Relaxed structures: Pnma NiGe(011) on Pmn21 Ag3PS4(110)

2 cells of NiGe(011) on 1 of Ag3PS4(110), with [01-1] along [001]; the film is strained by −3.4% and −4.0% in the plane and +4.8% along its normal. The learned potential PET-MAD placed the film on the substrate, for up to three pairs of terminations. DFT then relaxed up to 6 Å on each side of the interface, with the rest of the substrate held and the rest of the film rigid, and the same atoms of each slab alone.

The interface (30 Ag, 32 Ge, 32 Ni, 10 P and 40 S atoms), relaxed in r2SCAN+rVV10:
144
Lattice="6.4887 0 0 0 10.2028 0 0 0 50.4" pbc="T T F"
S 2.796 2.796 6.646
Ag 0.504 3.482 7.243
S 5.881 5.704 7.15
Ag 3.563 4.923 7.653
S 2.809 9.901 7.673
S 5.54 1.504 7.961
P 3.485 1.573 8.135
Ag 0.564 9.786 8.656
P 0.024 6.141 9.043
S 2.07 6.284 9.101
S 5.683 7.964 9.542
Ag 3.175 8.554 9.703
Ag 0.364 2.407 10.028
S 2.875 2.144 10.051
S 5.83 4.733 10.394
Ag 3.256 4.637 10.677
Ag 6.468 8.892 11.739
Ag 3.581 0.639 12.1
S 6.021 1.161 12.145
S 2.545 8.57 12.094
Ag 0.337 5.295 12.591
S 2.776 5.39 13.107
P 3.411 7.319 13.473
S 5.451 7.331 13.46
P 0.167 1.714 14.029
S 2.207 1.702 14.042
S 6.021 3.643 14.395
Ag 3.581 3.738 14.911
S 5.789 0.463 15.408
S 2.776 7.871 15.358
Ag 0.337 8.394 15.402
Ag 3.223 0.141 15.763
Ag 6.468 4.287 16.816
S 2.545 3.965 17.171
Ag 3.581 6.236 17.177
S 6.021 6.759 17.222
Ag 0.337 0.69 17.668
S 2.776 0.785 18.184
S 5.451 2.725 18.538
P 3.411 2.714 18.55
P 0.167 7.311 19.106
S 2.207 7.3 19.119
S 6.021 9.24 19.473
Ag 3.581 9.335 19.988
S 2.776 3.266 20.435
Ag 0.337 3.789 20.479
S 5.789 6.06 20.485
Ag 3.223 5.738 20.84
Ag 6.468 9.884 21.893
S 2.545 9.562 22.249
Ag 3.581 1.631 22.255
S 6.021 2.154 22.299
Ag 0.337 6.287 22.745
S 2.776 6.382 23.261
P 3.411 8.311 23.628
S 5.451 8.323 23.615
P 0.167 2.706 24.183
S 2.207 2.694 24.196
S 6.021 4.635 24.55
Ag 3.581 4.73 25.066
S 2.776 8.864 25.512
S 5.789 1.455 25.562
Ag 0.337 9.386 25.556
Ag 3.183 1.143 25.97
Ag 0.087 4.919 27.022
S 6.082 7.486 27.205
S 2.618 5.015 27.323
Ag 3.56 7.381 27.48
Ag 0.385 1.812 27.839
S 2.793 1.735 28.414
P 3.37 3.658 28.667
S 5.398 3.749 28.913
P 0.107 8.384 28.97
S 5.585 10.146 29.076
S 2.102 8.539 29.275
S 2.358 4.366 30.43
S 5.592 7.201 30.451
Ag 6.144 4.877 31.14
Ag 2.787 6.744 31.112
Ag 5.446 0.479 31.473
Ge 6.122 2.732 32.5
Ge 2.877 8.923 32.506
Ge 2.854 3.51 32.569
Ge 6.063 8.047 32.574
Ni 4.183 1.913 33.493
Ni 0.884 4.5 33.473
Ni 4.096 7.094 33.486
Ni 0.906 9.685 33.458
Ni 4.772 4.447 33.585
Ni 1.516 7.147 33.577
Ni 1.506 2.022 33.732
Ni 4.751 9.575 33.764
Ge 2.825 5.475 34.529
Ge 6.069 6.109 34.534
Ge 2.827 0.387 34.651
Ge 6.099 1.019 34.674
Ge 4.436 2.982 35.546
Ge 1.188 8.607 35.528
Ge 1.166 3.529 35.578
Ge 4.404 8.059 35.583
Ni 2.534 1.933 36.499
Ni 5.779 4.583 36.485
Ni 2.529 7.008 36.483
Ni 5.78 9.658 36.488
Ni 3.067 4.49 36.747
Ni 6.312 7.102 36.744
Ni 6.326 2.008 36.836
Ni 3.067 9.59 36.816
Ge 1.17 0.38 37.736
Ge 4.415 1.005 37.732
Ge 1.171 5.494 37.725
Ge 4.416 6.099 37.726
Ge 2.71 2.962 38.625
Ge 5.953 3.534 38.626
Ge 2.71 8.063 38.625
Ge 5.953 8.635 38.626
Ni 0.829 1.93 39.569
Ni 4.072 4.567 39.57
Ni 0.829 7.032 39.569
Ni 4.072 9.668 39.57
Ni 4.571 2.04 39.879
Ni 1.326 4.455 39.878
Ni 4.571 7.141 39.879
Ni 1.326 9.556 39.878
Ge 5.946 0.437 40.804
Ge 2.699 0.958 40.802
Ge 5.946 5.538 40.804
Ge 2.699 6.059 40.802
Ge 1.007 2.931 41.768
Ge 4.25 3.566 41.768
Ge 1.007 8.032 41.768
Ge 4.25 8.667 41.768
Ni 5.564 1.902 42.645
Ni 2.319 4.598 42.644
Ni 5.564 7.003 42.645
Ni 2.319 9.7 42.644
Ni 2.942 1.985 42.87
Ni 6.185 4.512 42.875
Ni 2.942 7.086 42.87
Ni 6.185 9.614 42.875
Ge 4.235 0.28 43.779
Ge 0.991 1.121 43.776
Ge 4.235 5.381 43.779
Ge 0.991 6.222 43.776

The strained slab of Pnma NiGe(011) alone (32 Ge and 32 Ni atoms), relaxed in r2SCAN+rVV10:
64
Lattice="6.4887 0 0 0 10.2028 0 0 0 25.6" pbc="T T F"
Ge 6.017 2.818 7.157
Ge 2.772 3.661 7.157
Ge 6.017 7.92 7.157
Ge 2.772 8.762 7.157
Ni 4.061 1.967 8.114
Ni 0.817 4.513 8.114
Ni 4.061 7.068 8.114
Ni 0.817 9.614 8.114
Ni 1.454 2.045 8.335
Ni 4.699 4.435 8.334
Ni 1.454 7.146 8.335
Ni 4.699 9.536 8.335
Ge 2.763 0.369 9.185
Ge 6.007 1.009 9.186
Ge 2.763 5.47 9.185
Ge 6.007 6.11 9.185
Ge 4.352 2.964 10.183
Ge 1.107 3.516 10.184
Ge 4.352 8.065 10.183
Ge 1.107 8.617 10.184
Ni 2.46 1.91 11.12
Ni 5.704 4.57 11.121
Ni 2.46 7.011 11.12
Ni 5.704 9.671 11.121
Ni 6.251 1.993 11.4
Ni 3.006 4.486 11.399
Ni 6.251 7.095 11.4
Ni 3.006 9.588 11.399
Ge 1.099 0.375 12.343
Ge 4.343 1.003 12.343
Ge 1.099 5.476 12.343
Ge 4.343 6.105 12.343
Ge 2.649 2.953 13.239
Ge 5.891 3.525 13.241
Ge 2.649 8.055 13.239
Ge 5.891 8.627 13.241
Ni 0.767 1.922 14.184
Ni 4.011 4.559 14.184
Ni 0.767 7.023 14.184
Ni 4.011 9.66 14.184
Ni 4.51 2.031 14.494
Ni 1.264 4.447 14.492
Ni 4.51 7.133 14.494
Ni 1.264 9.548 14.492
Ge 5.884 0.429 15.419
Ge 2.637 0.95 15.417
Ge 5.884 5.53 15.419
Ge 2.637 6.051 15.417
Ge 0.946 2.922 16.383
Ge 4.189 3.558 16.382
Ge 0.946 8.024 16.383
Ge 4.189 8.659 16.382
Ni 5.502 1.893 17.259
Ni 2.257 4.59 17.259
Ni 5.502 6.995 17.259
Ni 2.257 9.691 17.259
Ni 2.88 1.976 17.485
Ni 6.123 4.504 17.489
Ni 2.88 7.078 17.485
Ni 6.123 9.605 17.489
Ge 4.173 0.271 18.394
Ge 0.929 1.113 18.391
Ge 4.173 5.373 18.394
Ge 0.929 6.214 18.391
